Relaxed structures from a DFT study of the aqueous oxidation of the Si-Si bond of Si(SiH3)(OH)2-SiH3 (a cluster model of silicon) by H2O2 with HF; 3 further explicit waters, its parts already together, multistep oxidation

They can include metastable forms and fragments. Learned potentials proposed many of the starting structures.

The reactants' complex (1 F, 17 H, 7 O and 3 Si atoms, singlet), relaxed in B3LYP-D4 in a continuum of water:
28
pbc="F F F"
O -1.155 -0.578 -0.151
Si -0.607 0.367 1.113
O 0.979 0.797 0.843
Si -2.019 2.248 1.124
Si -0.575 -0.899 3.096
O 0.165 0.918 -2.98
O -1.028 0.139 -2.783
F 2.201 -0.789 -2.762
O 0.108 -3.004 -0.185
O 2.267 -1.317 -0.437
O 1.167 2.634 -1.065
H -0.79 -1.497 -0.203
H 1.115 1.533 0.178
H -1.503 3.273 2.069
H -2.105 2.849 -0.234
H -3.385 1.851 1.556
H -0.076 -0.079 4.232
H -1.941 -1.384 3.426
H 0.318 -2.079 2.934
H 0.893 0.245 -2.978
H -1.044 -0.039 -1.805
H 2.239 -1.019 -1.733
H 0.007 -3.542 0.617
H -0.065 -3.607 -0.925
H 1.591 -2.028 -0.312
H 1.908 -0.541 0.06
H 0.632 3.431 -0.929
H 0.702 2.121 -1.767

The products' complex (1 F, 17 H, 7 O and 3 Si atoms, singlet), relaxed in B3LYP-D4 in a continuum of water:
28
pbc="F F F"
O -0.146 1.136 1.097
Si 1.12 0.09 0.915
O 0.603 -1.452 0.765
Si 2.614 0.164 2.713
Si 2.836 0.333 -1.733
O -1.547 -1.979 -0.733
O 1.851 0.63 -0.45
F -3.434 -0.075 0.158
O -1.068 -0.259 -2.922
O -1.928 1.374 -0.933
O -2.238 0.384 2.576
H -0.863 0.874 1.743
H -0.202 -1.659 0.205
H 3.171 1.535 2.863
H 1.93 -0.207 3.981
H 3.744 -0.778 2.494
H 2.007 0.044 -2.93
H 3.714 -0.829 -1.453
H 3.659 1.538 -1.984
H -2.286 -1.471 -0.343
H -1.359 -1.502 -1.57
H -2.756 0.629 -0.378
H -0.162 -0.165 -3.258
H -1.63 -0.313 -3.712
H -1.182 1.405 -0.277
H -1.579 0.867 -1.713
H -2.782 0.117 1.803
H -2.087 -0.433 3.076

An intermediate (1 F, 17 H, 7 O and 3 Si atoms, singlet), relaxed in B3LYP-D4 in a continuum of water:
28
pbc="F F F"
O 0.639 -0.625 0.459
Si 0.395 0.413 -0.87
O -1.144 1.262 0.358
Si -1.324 -0.235 -2.344
Si 1.244 2.607 -0.797
O 1.594 -1.486 -2.32
O 1.766 -0.12 -1.827
F -0.689 -1.267 2.361
O -3.056 -0.53 1.022
O -0.382 1.518 2.943
O 2.629 -2.432 0.055
H 1.399 -1.256 0.381
H -1.924 0.661 0.499
H -2.499 0.674 -2.26
H -0.84 -0.219 -3.75
H -1.809 -1.609 -2.037
H 2.625 2.721 -1.336
H 1.247 3.128 0.597
H 0.363 3.491 -1.609
H 2.044 -2.005 -1.612
H -0.846 1.476 1.284
H -0.136 -0.99 1.544
H -2.41 -1.009 1.576
H -3.349 -1.177 0.362
H -0.534 0.571 3.118
H -1.015 1.984 3.512
H 2.473 -3.331 0.386
H 3.541 -2.215 0.307

An intermediate (1 F, 17 H, 7 O and 3 Si atoms, singlet), relaxed in B3LYP-D4 in a continuum of water:
28
pbc="F F F"
O -0.797 -0.052 1.42
Si -1.477 0.151 -0.14
O -2.853 0.979 0.586
Si -2.731 -1.647 -1.013
Si -0.864 2.031 -1.453
O 0.37 -2.001 -0.403
O 0.138 -0.63 -0.833
F 2.299 0.279 -1.333
O 2.617 2.078 0.66
O 2.596 -1.905 1.226
O 1.607 0.262 2.175
H 2.567 1.558 -0.174
H -1.397 0.245 2.122
H -4.019 -1.139 -1.571
H -2.072 -2.425 -2.1
H -3.102 -2.617 0.06
H 0.082 1.814 -2.581
H -2.103 2.626 -2.033
H -0.263 3.074 -0.57
H 0.424 -2.476 -1.252
H 1.852 -2.082 0.601
H -3.552 1.234 -0.034
H 1.366 -0.111 -1.101
H 2.007 1.029 1.624
H 2.6 -2.651 1.846
H 2.006 2.821 0.534
H 2.073 -0.6 1.868
H 0.627 0.156 1.869
